Relaxed structures: monolayer PtS2 on Mo(111)

The learned potential PET-MAD placed the sheet on the contact. DFT then relaxed the sheet and the contact's outer planes.

The sheet on a slab of the contact (Mo108Pt19S38), relaxed in r2SCAN+rVV10:
165
Lattice="-1.7616 -15.2563 0 12.3315 -9.1538 0 0 0 25.4913" pbc="T T F"
Mo 9.102 -17.799 7.001
Mo 4.698 -17.29 7.001
Mo 7.34 -13.731 7.001
Mo 2.936 -13.222 7.001
Mo -1.468 -12.714 7.001
Mo 9.983 -10.171 7.001
Mo 5.579 -9.662 7.001
Mo 1.174 -9.154 7.001
Mo 8.221 -6.103 7.001
Mo 3.817 -5.594 7.001
Mo -0.587 -5.085 7.001
Mo 2.055 -1.526 7.001
Mo 6.753 -18.816 7.729
Mo 9.395 -15.256 7.729
Mo 4.991 -14.748 7.729
Mo 0.587 -14.239 7.729
Mo 7.634 -11.188 7.729
Mo 3.23 -10.679 7.729
Mo -1.174 -10.171 7.729
Mo 10.276 -7.628 7.729
Mo 5.872 -7.12 7.729
Mo 1.468 -6.611 7.729
Mo 4.111 -3.051 7.729
Mo -0.294 -2.543 7.729
Mo 8.808 -20.342 8.446
Mo 7.047 -16.273 8.446
Mo 2.643 -15.765 8.446
Mo 9.689 -12.714 8.446
Mo 5.285 -12.205 8.446
Mo 0.881 -11.697 8.446
Mo 7.927 -8.645 8.446
Mo 3.523 -8.137 8.446
Mo -0.881 -7.628 8.446
Mo 6.166 -4.577 8.446
Mo 1.762 -4.068 8.446
Mo 0 0 8.446
Mo 9.102 -17.799 9.471
Mo 4.698 -17.29 9.471
Mo 7.34 -13.731 9.471
Mo 2.936 -13.222 9.471
Mo -1.468 -12.714 9.471
Mo 9.983 -10.171 9.471
Mo 5.579 -9.662 9.471
Mo 1.174 -9.154 9.471
Mo 8.221 -6.103 9.471
Mo 3.817 -5.594 9.471
Mo -0.587 -5.085 9.471
Mo 2.055 -1.526 9.471
Mo 6.753 -18.816 10.34
Mo 9.395 -15.256 10.34
Mo 4.991 -14.748 10.34
Mo 0.587 -14.239 10.34
Mo 7.634 -11.188 10.34
Mo 3.23 -10.679 10.34
Mo -1.174 -10.171 10.34
Mo 10.276 -7.628 10.34
Mo 5.872 -7.12 10.34
Mo 1.468 -6.611 10.34
Mo 4.111 -3.051 10.34
Mo -0.294 -2.543 10.34
Mo 8.808 -20.342 11.325
Mo 7.047 -16.273 11.325
Mo 2.643 -15.765 11.325
Mo 9.689 -12.714 11.325
Mo 5.285 -12.205 11.325
Mo 0.881 -11.697 11.325
Mo 7.927 -8.645 11.325
Mo 3.523 -8.137 11.325
Mo -0.881 -7.628 11.325
Mo 6.166 -4.577 11.325
Mo 1.762 -4.068 11.325
Mo 0 0 11.325
Mo 9.102 -17.799 12.216
Mo 4.698 -17.29 12.216
Mo 7.34 -13.731 12.216
Mo 2.936 -13.222 12.216
Mo -1.468 -12.714 12.216
Mo 9.983 -10.171 12.216
Mo 5.579 -9.662 12.216
Mo 1.174 -9.154 12.216
Mo 8.221 -6.103 12.216
Mo 3.817 -5.594 12.216
Mo -0.587 -5.085 12.216
Mo 2.055 -1.526 12.216
Mo 6.748 -18.794 13.097
Mo 9.402 -15.251 13.113
Mo 5.006 -14.751 13.106
Mo 0.554 -14.241 13.136
Mo 12.033 -11.69 13.115
Mo 7.634 -11.194 13.113
Mo -1.162 -10.143 13.136
Mo 10.266 -7.637 13.112
Mo 5.891 -7.129 13.098
Mo 1.47 -6.596 13.111
Mo 4.094 -3.07 13.098
Mo 3.241 -10.712 13.157
Mo 8.812 -20.293 13.89
Mo 2.607 -15.793 13.884
Mo 0.857 -11.715 13.87
Mo 3.56 -8.172 13.905
Mo 6.165 -4.578 13.928
Mo 7.176 -16.281 14.004
Mo 9.693 -12.709 13.998
Mo 5.452 -12.347 14.032
Mo 12.138 -9.215 14.029
Mo 7.855 -8.752 14.008
Mo -0.84 -7.411 14.022
Mo 1.706 -3.951 14.008
S 7.73 -18.261 15.317
S -0.967 -9.248 15.349
S 5.863 -8.227 15.321
S 3.144 -2.472 15.318
S 5.913 -14.737 15.373
S 9.651 -14.663 15.429
S -0.32 -14.457 15.372
S 11.412 -11.767 15.432
S 8.025 -11.686 15.429
S 3.923 -11.34 15.391
S 9.824 -8.409 15.383
S 1.023 -5.819 15.38
S 6.035 -20.8 15.812
S 4.439 -17.94 15.796
S 4.517 -5.485 15.814
S 2.709 -14.611 15.922
S 9.769 -20.948 15.953
S 2.512 -8.65 15.987
S 0.904 -11.619 16.325
Pt 11.249 -9.826 16.739
Pt 11.416 -15.463 16.752
Pt 7.924 -15.41 16.826
Pt 6.446 -12.808 16.751
Pt 8.239 -9.812 16.819
Pt 0.591 -3.729 16.839
Pt 9.637 -18.823 16.882
Pt 0.934 -15.775 16.87
Pt 4.436 -9.599 16.89
Pt 7.935 -21.895 16.989
Pt 4.443 -15.737 16.969
Pt 2.62 -6.573 16.998
Pt 6.176 -18.819 17.08
Pt 6.158 -6.599 17.086
Pt 4.415 -3.533 17.08
Pt -0.86 -12.81 17.199
Pt 2.774 -12.638 17.192
Pt 0.759 -9.531 17.254
S 9.646 -16.631 17.78
S 6.332 -10.697 17.784
S 0.8 -1.619 17.774
S 9.653 -23.133 18.108
S 6.316 -16.666 18.1
S 4.674 -13.652 18.11
S 7.951 -7.8 18.107
S 0.691 -7.389 18.148
S 2.483 -4.481 18.113
S 7.926 -19.807 18.314
S 2.64 -16.771 18.296
S 4.43 -7.623 18.32
S 0.759 -13.993 18.428
S 4.407 -19.818 18.455
S 3.138 -10.736 18.499
S -1.067 -10.34 18.466
S 7.83 -13.779 18.722
S 11.548 -13.766 18.719
S 9.701 -10.534 18.718
Pt 9.686 -12.688 18.79

The sheet on a slab of the contact (Mo120Pt19S38), relaxed in r2SCAN+rVV10:
177
Lattice="-1.7616 -15.2563 0 12.3315 -9.1538 0 0 0 26.3956" pbc="T T F"
Mo 8.808 -20.342 7.009
Mo 7.047 -16.273 7.009
Mo 2.643 -15.765 7.009
Mo 9.689 -12.714 7.009
Mo 5.285 -12.205 7.009
Mo 0.881 -11.697 7.009
Mo 7.927 -8.645 7.009
Mo 3.523 -8.137 7.009
Mo -0.881 -7.628 7.009
Mo 6.166 -4.577 7.009
Mo 1.762 -4.068 7.009
Mo 0 0 7.009
Mo 9.102 -17.799 7.739
Mo 4.698 -17.29 7.739
Mo 7.34 -13.731 7.739
Mo 2.936 -13.222 7.739
Mo -1.468 -12.714 7.739
Mo 9.983 -10.171 7.739
Mo 5.579 -9.662 7.739
Mo 1.174 -9.154 7.739
Mo 8.221 -6.103 7.739
Mo 3.817 -5.594 7.739
Mo -0.587 -5.085 7.739
Mo 2.055 -1.526 7.739
Mo 6.753 -18.816 8.492
Mo 9.395 -15.256 8.492
Mo 4.991 -14.748 8.492
Mo 0.587 -14.239 8.492
Mo 7.634 -11.188 8.492
Mo 3.23 -10.679 8.492
Mo -1.174 -10.171 8.492
Mo 10.276 -7.628 8.492
Mo 5.872 -7.12 8.492
Mo 1.468 -6.611 8.492
Mo 4.111 -3.051 8.492
Mo -0.294 -2.543 8.492
Mo 8.808 -20.342 9.478
Mo 7.047 -16.273 9.478
Mo 2.643 -15.765 9.478
Mo 9.689 -12.714 9.478
Mo 5.285 -12.205 9.478
Mo 0.881 -11.697 9.478
Mo 7.927 -8.645 9.478
Mo 3.523 -8.137 9.478
Mo -0.881 -7.628 9.478
Mo 6.166 -4.577 9.478
Mo 1.762 -4.068 9.478
Mo 0 0 9.478
Mo 9.102 -17.799 10.375
Mo 4.698 -17.29 10.375
Mo 7.34 -13.731 10.375
Mo 2.936 -13.222 10.375
Mo -1.468 -12.714 10.375
Mo 9.983 -10.171 10.375
Mo 5.579 -9.662 10.375
Mo 1.174 -9.154 10.375
Mo 8.221 -6.103 10.375
Mo 3.817 -5.594 10.375
Mo -0.587 -5.085 10.375
Mo 2.055 -1.526 10.375
Mo 6.753 -18.816 11.297
Mo 9.395 -15.256 11.297
Mo 4.991 -14.748 11.297
Mo 0.587 -14.239 11.297
Mo 7.634 -11.188 11.297
Mo 3.23 -10.679 11.297
Mo -1.174 -10.171 11.297
Mo 10.276 -7.628 11.297
Mo 5.872 -7.12 11.297
Mo 1.468 -6.611 11.297
Mo 4.111 -3.051 11.297
Mo -0.294 -2.543 11.297
Mo 8.808 -20.342 12.234
Mo 7.047 -16.273 12.234
Mo 2.643 -15.765 12.234
Mo 9.689 -12.714 12.234
Mo 5.285 -12.205 12.234
Mo 0.881 -11.697 12.234
Mo 7.927 -8.645 12.234
Mo 3.523 -8.137 12.234
Mo -0.881 -7.628 12.234
Mo 6.166 -4.577 12.234
Mo 1.762 -4.068 12.234
Mo 0 0 12.234
Mo 9.102 -17.799 13.136
Mo 4.698 -17.29 13.136
Mo 7.34 -13.731 13.136
Mo 2.936 -13.222 13.136
Mo -1.468 -12.714 13.136
Mo 9.983 -10.171 13.136
Mo 5.579 -9.662 13.136
Mo 1.174 -9.154 13.136
Mo 8.221 -6.103 13.136
Mo 3.817 -5.594 13.136
Mo -0.587 -5.085 13.136
Mo 2.055 -1.526 13.136
Mo 6.735 -18.788 14.045
Mo 2.349 -18.302 13.987
Mo 9.39 -15.274 13.994
Mo 4.986 -14.75 13.988
Mo 0.592 -14.242 13.987
Mo 7.608 -11.181 14.04
Mo 3.215 -10.71 14.044
Mo -1.157 -10.168 13.994
Mo 10.282 -7.654 14.041
Mo 5.891 -7.101 14.04
Mo 1.456 -6.598 13.994
Mo -0.26 -2.541 14.044
Mo 8.841 -20.355 14.792
Mo 2.643 -15.765 14.84
Mo 9.663 -12.736 14.791
Mo 7.925 -8.646 14.764
Mo 3.518 -8.103 14.79
Mo -0.881 -7.628 14.842
Mo 4.439 -19.655 14.932
Mo 7.003 -16.118 14.926
Mo 5.115 -12.264 14.932
Mo 0.769 -11.811 14.925
Mo 1.918 -4.108 14.926
Mo 0.137 -0.119 14.933
S 8.467 -14.645 16.228
S -1.238 -11.28 16.229
S 2.463 -6.112 16.229
S 2.584 -17.882 16.315
S 4.506 -14.757 16.316
S 0.84 -14.655 16.314
S 6.763 -11.423 16.294
S 10.92 -8.263 16.295
S 6.1 -6.247 16.292
S 6.241 -17.99 16.361
S 2.771 -11.536 16.361
S 0.679 -2.511 16.36
S 9.776 -17.675 16.722
S 11.516 -14.883 16.721
S 0.732 -8.633 16.722
S 7.748 -20.814 16.844
S 9.811 -11.557 16.84
S 4.464 -8.819 16.84
S 7.931 -8.64 17.184
Pt 4.345 -18.721 17.625
Pt -0.767 -15.76 17.625
Pt 4.354 -12.812 17.625
Pt 6.081 -15.861 17.673
Pt 2.643 -15.765 17.677
Pt 1.009 -12.739 17.672
Pt 2.602 -3.437 17.672
Pt 9.633 -21.774 17.819
Pt 8.038 -12.707 17.818
Pt 4.354 -6.708 17.818
Pt 7.877 -18.774 17.933
Pt 11.513 -12.689 17.931
Pt 2.634 -9.727 17.931
Pt 9.726 -15.73 18.007
Pt -0.927 -9.647 18.008
Pt 0.893 -6.659 18.007
Pt 6.184 -9.781 18.123
Pt 9.788 -9.587 18.125
Pt 7.815 -6.561 18.128
S 6.165 -13.793 18.763
S -0.822 -13.7 18.764
S 4.351 -4.543 18.763
S 5.951 -19.66 19.064
S 7.802 -16.68 19.051
S 4.367 -10.949 19.061
S 0.858 -10.838 19.051
S 11.707 -10.579 19.062
S 1.032 -4.518 19.05
S 9.667 -19.812 19.242
S 1.165 -16.659 19.21
S 4.157 -16.595 19.213
S 2.608 -14.037 19.211
S 9.719 -13.719 19.241
S 2.638 -7.658 19.241
S 7.834 -10.93 19.367
S -0.88 -7.627 19.38
S 9.966 -7.588 19.372
S 5.994 -7.418 19.368
